Relaxed point defects in NaNbO3 (R-3)

Each is one defect in a periodic cell, named by the atoms that it adds and removes. Nearby atoms may have rearranged, and its site needn't be the most stable one. Unless it was free, the lattice is the bulk crystal's, which may come from another functional.

F in place of one O atom (FNa12Nb12O35, charge -3), loosely relaxed in r2SCAN:
60
Lattice="-2.6707 -7.7096 5.18 -8.012 1.5419 5.18 -8.012 -1.5419 -5.18" pbc="T T T"
O -9.801 -1.392 -3.933
Nb -8.227 -1.427 -2.729
O -9.072 -5.91 -1.503
O -11.695 -1.4 -1.525
O -8.656 -3 -1.424
F -6.348 -1.411 -1.388
Na -10.715 -3.135 -0.353
Na -5.348 -3.1 -0.359
Na -10.651 -6.166 0.316
Na -2.715 -1.618 0.277
Na -13.397 -1.607 0.401
Na -7.997 -1.58 0.462
O -7.249 -6.236 1.205
O -12.391 0.222 1.325
O -12.649 -6.296 1.408
O -15.009 -4.392 1.432
O -4.332 -4.344 1.42
O -10.089 -1.61 1.441
O -4.732 -1.576 1.424
O -9.701 -4.435 1.511
O -12.242 -3.363 1.457
O -6.876 -3.321 1.489
O -15.465 -1.626 1.476
O -7.055 0.247 1.527
O -9.684 -7.864 1.583
Nb -10.772 0.015 2.245
Nb -13.34 -4.742 2.319
Nb -2.65 -4.594 2.325
Nb -5.297 0.021 2.303
Nb -8.055 -4.83 2.429
Nb -8.001 -7.441 2.63
Nb -13.175 -7.858 2.755
Nb -5.435 -3.119 2.815
Nb -15.949 -2.997 2.799
Nb -10.66 -3.079 2.868
O -6.362 -7.935 3.596
O -13.845 -6.082 3.679
O -11.725 -4.398 3.748
O -3.663 -3.393 3.687
O -14.297 -3.318 3.68
O -8.994 -3.265 3.736
O -11.351 -1.461 3.676
O -5.929 -1.513 3.734
O -9.117 0.186 3.723
O -3.26 -6.122 3.763
O -6.415 -4.482 3.754
O -8.708 -6.089 3.929
O -11.575 -7.945 3.972
Na -15.888 -6.158 4.65
Na -5.369 -6.221 4.792
Na -7.996 -1.515 4.809
Na -10.704 -6.15 4.914
Na -13.25 -4.615 5.48
Na -8.071 -4.597 5.562
O -7.012 -6.315 6.641
O -9.594 -1.778 6.575
O -12.286 -6.365 6.667
O -10.095 -4.704 6.682
Nb -10.693 -6.2 8.106
O -8.985 -6.46 8.952

F in place of one O atom (FNa12Nb12O35, charge -2, atomic moments summing to 0.9 μB), loosely relaxed in r2SCAN:
60
Lattice="-2.6707 -7.7096 5.18 -8.012 1.5419 5.18 -8.012 -1.5419 -5.18" pbc="T T T"
O -9.764 -1.331 -3.832
Nb -8.124 -1.496 -2.829
O -9.069 -5.932 -1.484
O -11.729 -1.38 -1.489
O -8.596 -3.013 -1.433
F -6.329 -1.401 -1.403
Na -10.684 -3.136 -0.365
Na -5.333 -3.108 -0.369
Na -10.644 -6.163 0.337
Na -2.704 -1.584 0.301
Na -13.369 -1.591 0.375
Na -7.996 -1.604 0.435
O -7.339 -6.229 1.163
O -12.369 0.225 1.348
O -12.676 -6.273 1.425
O -15.014 -4.365 1.432
O -4.344 -4.356 1.415
O -12.248 -3.341 1.427
O -10.07 -1.626 1.44
O -4.72 -1.578 1.43
O -9.699 -4.423 1.526
O -6.867 -3.311 1.497
O -15.421 -1.609 1.489
O -7.064 0.236 1.498
O -9.642 -7.892 1.563
Nb -13.316 -4.68 2.279
Nb -2.671 -4.594 2.311
Nb -10.752 -0.013 2.256
Nb -5.339 0.002 2.294
Nb -8.021 -4.818 2.442
Nb -7.938 -7.429 2.666
Nb -13.284 -7.784 2.835
Nb -15.964 -3.057 2.848
Nb -5.43 -3.115 2.819
Nb -10.622 -3.092 2.874
O -6.326 -7.904 3.615
O -13.881 -6.101 3.682
O -11.744 -4.396 3.723
O -14.292 -3.352 3.692
O -3.657 -3.39 3.682
O -11.33 -1.464 3.678
O -5.93 -1.502 3.727
O -9.125 0.21 3.741
O -3.265 -6.112 3.761
O -6.411 -4.486 3.76
O -8.98 -3.26 3.76
O -11.614 -8.033 3.857
O -8.792 -6.085 3.878
Na -15.941 -6.186 4.684
Na -5.343 -6.19 4.822
Na -7.991 -1.497 4.82
Na -10.757 -6.187 4.875
Na -13.292 -4.623 5.486
Na -8.083 -4.615 5.562
O -12.277 -6.391 6.646
O -9.588 -1.762 6.607
O -7.005 -6.321 6.668
O -10.108 -4.699 6.669
Nb -10.711 -6.183 8.089
O -9.009 -6.469 8.933

F in place of one O atom (FNa26Nb26O77, charge +1), relaxed in r2SCAN:
130
Lattice="-2.6707 10.7934 5.18 10.6827 -3.0838 5.18 8.012 7.7096 -5.18" pbc="T T T"
Nb 7.908 7.672 -2.914
Nb 8.029 4.61 -2.3
Nb 5.311 9.271 -2.287
O 9.711 4.347 -1.45
O 12.745 6.226 -1.465
O 7.45 6.265 -1.459
O 7.038 8.948 -1.483
O 12.331 8.973 -1.452
O 10.063 10.851 -1.458
O 6.919 12.559 -1.454
O 6.934 3.318 -1.441
O 4.358 4.347 -1.446
O 4.259 7.929 -1.449
F 9.667 7.873 -1.381
Na 2.672 1.523 -0.422
Na 5.344 6.167 -0.371
Na 16.006 6.173 -0.383
Na 7.995 10.799 -0.37
Na 5.322 15.419 -0.37
Na 10.712 6.126 -0.342
Na 5.374 3.09 0.359
Na 10.683 3.065 0.371
Na 2.655 7.733 0.361
Na 7.992 7.705 0.399
Na 13.343 7.707 0.368
Na 5.334 12.343 0.373
Na 10.683 12.337 0.383
O 3.653 0.292 1.432
O 16.971 4.871 1.397
O 9.099 5.947 1.446
O 3.741 5.977 1.444
O 11.276 7.64 1.445
O 8.99 9.53 1.435
O 14.334 9.525 1.445
O 6.424 10.571 1.441
O 11.773 10.569 1.442
O 8.609 12.274 1.437
O 11.659 14.16 1.448
O 9.099 15.195 1.447
O 5.944 16.9 1.444
O 6.418 1.321 1.453
O 11.767 1.319 1.468
O 3.319 3.042 1.469
O 8.608 3.016 1.453
O 13.948 3.02 1.457
O 0.982 4.907 1.451
O 6.319 4.916 1.457
O 11.663 4.897 1.452
O 14.446 5.957 1.468
O 5.934 7.644 1.455
O 16.62 7.641 1.462
O 0.589 7.651 1.458
O 3.644 9.541 1.451
O 3.27 12.282 1.455
O 6.314 14.164 1.46
O 3.758 15.21 1.464
O 1.089 1.296 1.565
Nb 5.35 -0.019 2.287
Nb 8.015 4.624 2.291
Nb 13.344 4.62 2.297
Nb 2.655 4.716 2.324
Nb 10.68 9.249 2.283
Nb 5.333 9.259 2.291
Nb 16.014 9.257 2.291
Nb 2.664 13.883 2.296
Nb 8.018 13.87 2.291
Nb 2.747 1.672 2.763
Nb 8.006 1.545 2.891
Nb 13.347 1.541 2.897
Nb -0.031 6.185 2.882
Nb 5.363 6.181 2.894
Nb 10.679 6.172 2.888
Nb 2.671 10.799 2.888
Nb 8.009 10.788 2.877
Nb 13.344 10.792 2.882
Nb 10.68 15.407 2.882
O 10.084 -1.484 3.746
O 6.897 0.224 3.727
O 12.262 0.221 3.748
O 9.686 1.259 3.745
O 7.403 3.149 3.727
O 12.752 3.154 3.733
O 9.59 4.845 3.723
O 4.246 4.861 3.727
O 1.691 5.901 3.72
O 7.039 5.896 3.735
O 12.371 5.892 3.725
O -0.617 7.77 3.737
O 4.739 7.775 3.729
O 10.077 7.774 3.724
O 15.415 7.774 3.744
O 1.577 9.477 3.727
O 6.921 9.469 3.72
O 12.259 9.468 3.72
O -0.988 10.505 3.731
O 4.362 10.513 3.725
O 9.699 10.509 3.715
O 15.04 10.508 3.72
O 2.076 12.406 3.732
O 7.41 12.394 3.719
O 12.737 12.393 3.719
O 9.59 14.087 3.724
O 14.924 14.091 3.726
O 12.366 15.136 3.725
Na 5.342 3.091 4.817
Na 10.678 3.091 4.803
Na 2.672 7.723 4.81
Na 8.016 7.72 4.815
Na 13.339 7.722 4.817
Na 5.344 12.329 4.815
Na 10.668 12.326 4.814
Na 8.01 4.631 5.548
Na 0.003 9.247 5.545
Na 5.35 9.253 5.546
Na 10.675 9.257 5.546
Na 13.32 13.842 5.522
Na 10.674 -0.004 5.561
O 9.099 2.868 6.631
O 5.941 4.561 6.628
O 8.989 6.452 6.633
O 6.428 7.493 6.632
O 11.764 7.502 6.634
O 3.277 9.186 6.621
O 8.608 9.191 6.643
O 6.317 11.073 6.645
O 11.659 11.076 6.637
Nb 5.34 6.165 7.465
Nb 10.678 6.182 7.473
Nb 8.006 10.791 7.488
Nb 8.002 7.706 8.07

F in place of one O atom (FNa26Nb26O77, charge -1), loosely relaxed in r2SCAN:
130
Lattice="-2.6707 10.7934 5.18 10.6827 -3.0838 5.18 8.012 7.7096 -5.18" pbc="T T T"
Nb 7.96 7.711 -2.894
Nb 8.024 4.624 -2.299
Nb 5.319 9.269 -2.283
O 4.387 4.366 -1.503
O 4.259 7.912 -1.455
O 7.025 8.941 -1.459
O 9.703 4.356 -1.438
O 7.444 6.25 -1.445
O 12.728 6.25 -1.447
F 9.613 7.908 -1.384
O 4.739 10.838 -1.412
O 9.845 10.882 -1.352
O 6.907 12.581 -1.436
Na 2.685 1.499 -0.44
Na 10.683 6.178 -0.363
Na 16.029 6.19 -0.372
Na 5.358 15.41 -0.384
Na 5.34 6.155 -0.342
Na 7.904 10.785 -0.315
Na 5.355 3.081 0.316
Na 13.345 7.73 0.344
Na 10.666 3.087 0.389
Na 2.697 7.632 0.408
Na 8.02 7.706 0.391
Na 5.347 12.344 0.384
Na 10.637 12.311 0.381
O 3.255 3.031 1.153
O 3.676 0.226 1.371
O 6.438 1.31 1.439
O 11.77 1.32 1.444
O 13.952 3.023 1.443
O 6.322 4.876 1.42
O 11.669 4.905 1.446
O 17.003 4.887 1.417
O 0.614 7.628 1.432
O 3.283 12.265 1.426
O 3.773 15.203 1.439
O 1.073 1.326 1.531
O 8.607 3.019 1.465
O 0.961 4.853 1.542
O 3.823 5.938 1.52
O 9.108 5.945 1.459
O 14.448 5.957 1.463
O 16.633 7.646 1.482
O 5.981 7.666 1.455
O 11.283 7.65 1.451
O 3.654 9.51 1.46
O 8.965 9.514 1.487
O 14.324 9.516 1.485
O 6.414 10.59 1.501
O 11.762 10.57 1.469
O 8.603 12.272 1.48
O 11.65 14.134 1.478
O 6.334 14.172 1.464
O 9.102 15.209 1.467
O 5.95 16.911 1.46
Nb 5.297 0.012 2.27
Nb 7.982 4.637 2.303
Nb 13.351 4.621 2.298
Nb 5.341 9.221 2.318
Nb 10.67 9.244 2.298
Nb 16.047 9.279 2.305
Nb 2.676 13.868 2.262
Nb 8.03 13.882 2.314
Nb 2.671 4.454 2.451
Nb 2.769 1.831 2.69
Nb 8 1.536 2.885
Nb 13.359 1.532 2.881
Nb 0.074 6.137 2.894
Nb 5.249 6.126 2.851
Nb 10.675 6.153 2.893
Nb 2.664 10.777 2.873
Nb 7.996 10.793 2.919
Nb 13.348 10.773 2.903
Nb 10.69 15.446 2.899
O 4.376 1.352 3.632
O 10.084 -1.488 3.727
O 6.927 0.226 3.741
O 12.276 0.202 3.705
O 9.708 1.246 3.72
O 7.41 3.136 3.737
O 12.749 3.136 3.719
O 9.615 4.831 3.739
O 7.022 5.853 3.688
O 12.38 5.875 3.724
O -0.619 7.782 3.683
O 4.752 7.76 3.742
O 10.073 7.76 3.733
O 1.574 9.465 3.721
O 12.257 9.452 3.741
O -0.993 10.506 3.716
O 4.34 10.508 3.742
O 9.7 10.515 3.74
O 15.038 10.507 3.748
O 2.075 12.404 3.687
O 12.74 12.385 3.738
O 4.265 14.093 3.709
O 9.591 14.111 3.741
O 14.931 14.089 3.729
O 12.372 15.143 3.744
O 4.261 4.763 3.788
O 1.699 5.99 3.789
O 6.919 9.47 3.764
O 7.408 12.405 3.756
Na 10.697 3.05 4.84
Na 5.368 3.064 4.845
Na 2.691 7.743 4.838
Na 7.982 7.672 4.793
Na 13.343 7.68 4.824
Na 5.332 12.332 4.824
Na 10.665 12.338 4.809
Na 8.003 4.627 5.533
Na -0.013 9.226 5.522
Na 10.673 9.235 5.546
Na 13.345 13.856 5.537
Na 10.713 0.005 5.558
Na 5.338 9.246 5.559
O 9.075 2.864 6.611
O 8.984 6.442 6.616
O 6.413 7.476 6.631
O 11.765 7.477 6.629
O 8.602 9.18 6.625
O 6.322 11.063 6.623
O 11.666 11.064 6.608
O 5.951 4.549 6.653
O 3.297 9.168 6.663
Nb 10.67 6.129 7.46
Nb 5.332 6.151 7.48
Nb 8.005 10.792 7.468
Nb 8.007 7.701 8.055

F in place of one O atom (FNa26Nb26O77, atomic moments summing to 0.9 μB), relaxed in r2SCAN:
130
Lattice="-2.6707 10.7934 5.18 10.6827 -3.0838 5.18 8.012 7.7096 -5.18" pbc="T T T"
Nb 7.938 7.7 -2.908
Nb 8.026 4.624 -2.301
Nb 5.319 9.271 -2.288
O 4.371 4.357 -1.472
O 12.744 6.231 -1.458
O 7.451 6.263 -1.452
O 4.259 7.926 -1.452
O 7.036 8.952 -1.472
O 6.919 12.577 -1.451
O 9.709 4.355 -1.449
F 9.644 7.886 -1.394
O 4.742 10.853 -1.428
O 9.972 10.903 -1.416
Na 2.686 1.517 -0.422
Na 5.338 6.167 -0.357
Na 10.702 6.154 -0.362
Na 16.014 6.181 -0.379
Na 7.971 10.798 -0.356
Na 5.336 15.423 -0.376
Na 5.376 3.094 0.337
Na 10.674 3.074 0.375
Na 2.671 7.683 0.392
Na 8.002 7.703 0.398
Na 13.35 7.725 0.351
Na 5.348 12.346 0.374
Na 10.661 12.332 0.371
O 3.3 3.033 1.295
O 3.659 0.224 1.42
O 6.427 1.312 1.439
O 6.318 4.905 1.436
O 11.665 4.901 1.449
O 16.987 4.885 1.407
O 11.285 7.649 1.444
O 3.28 12.279 1.439
O 5.942 16.91 1.447
O 1.078 1.323 1.543
O 11.77 1.324 1.455
O 8.603 3.023 1.451
O 13.951 3.025 1.452
O 0.968 4.888 1.485
O 3.768 5.956 1.503
O 9.104 5.951 1.451
O 14.445 5.961 1.464
O 16.626 7.646 1.465
O 5.948 7.652 1.453
O 3.649 9.53 1.452
O 8.984 9.526 1.452
O 14.334 9.527 1.462
O 6.424 10.577 1.46
O 11.77 10.573 1.451
O 8.608 12.276 1.452
O 11.657 14.144 1.46
O 6.323 14.172 1.458
O 3.764 15.212 1.451
O 9.101 15.199 1.453
Nb 5.329 -0.017 2.271
Nb 7.996 4.633 2.292
Nb 13.347 4.624 2.298
Nb 5.339 9.243 2.298
Nb 10.678 9.25 2.286
Nb 16.034 9.268 2.295
Nb 2.67 13.88 2.279
Nb 8.021 13.876 2.3
Nb 2.646 4.582 2.362
Nb 2.772 1.735 2.73
Nb 8.001 1.541 2.879
Nb 13.353 1.541 2.887
Nb 0.014 6.185 2.888
Nb 5.298 6.154 2.878
Nb 10.677 6.165 2.887
Nb 2.67 10.793 2.876
Nb 8.007 10.79 2.889
Nb 13.349 10.786 2.89
Nb 10.686 15.418 2.889
O 10.079 -1.479 3.732
O 6.916 0.221 3.724
O 12.269 0.216 3.727
O 4.362 1.311 3.675
O 9.695 1.255 3.724
O 7.405 3.145 3.724
O 12.75 3.146 3.729
O 4.253 4.802 3.749
O 9.596 4.845 3.729
O 7.019 5.871 3.71
O 12.373 5.883 3.725
O 1.695 5.98 3.725
O -0.628 7.791 3.709
O 4.744 7.769 3.735
O 10.075 7.77 3.723
O 1.575 9.48 3.721
O 6.924 9.468 3.733
O 12.261 9.461 3.726
O -0.99 10.517 3.72
O 4.353 10.511 3.729
O 9.701 10.514 3.723
O 15.042 10.511 3.732
O 2.079 12.409 3.711
O 7.407 12.398 3.73
O 12.742 12.39 3.728
O 4.266 14.107 3.723
O 9.59 14.094 3.731
O 14.929 14.095 3.728
O 12.371 15.137 3.733
Na 5.356 3.082 4.828
Na 10.677 3.075 4.813
Na 2.68 7.74 4.822
Na 7.998 7.694 4.801
Na 13.347 7.704 4.816
Na 5.337 12.331 4.812
Na 10.67 12.332 4.81
Na 8.008 4.631 5.539
Na -0.01 9.234 5.532
Na 10.673 9.249 5.541
Na 5.348 9.251 5.547
Na 13.332 13.854 5.529
Na 10.685 0.003 5.551
O 9.089 2.87 6.62
O 5.949 4.557 6.638
O 11.273 4.571 6.619
O 8.982 6.456 6.622
O 6.42 7.487 6.63
O 11.766 7.5 6.627
O 3.295 9.168 6.637
O 8.603 9.191 6.628
O 6.321 11.073 6.625
O 11.663 11.072 6.622
Nb 5.338 6.159 7.473
Nb 10.672 6.173 7.463
Nb 8.006 10.795 7.474
Nb 8.002 7.711 8.061
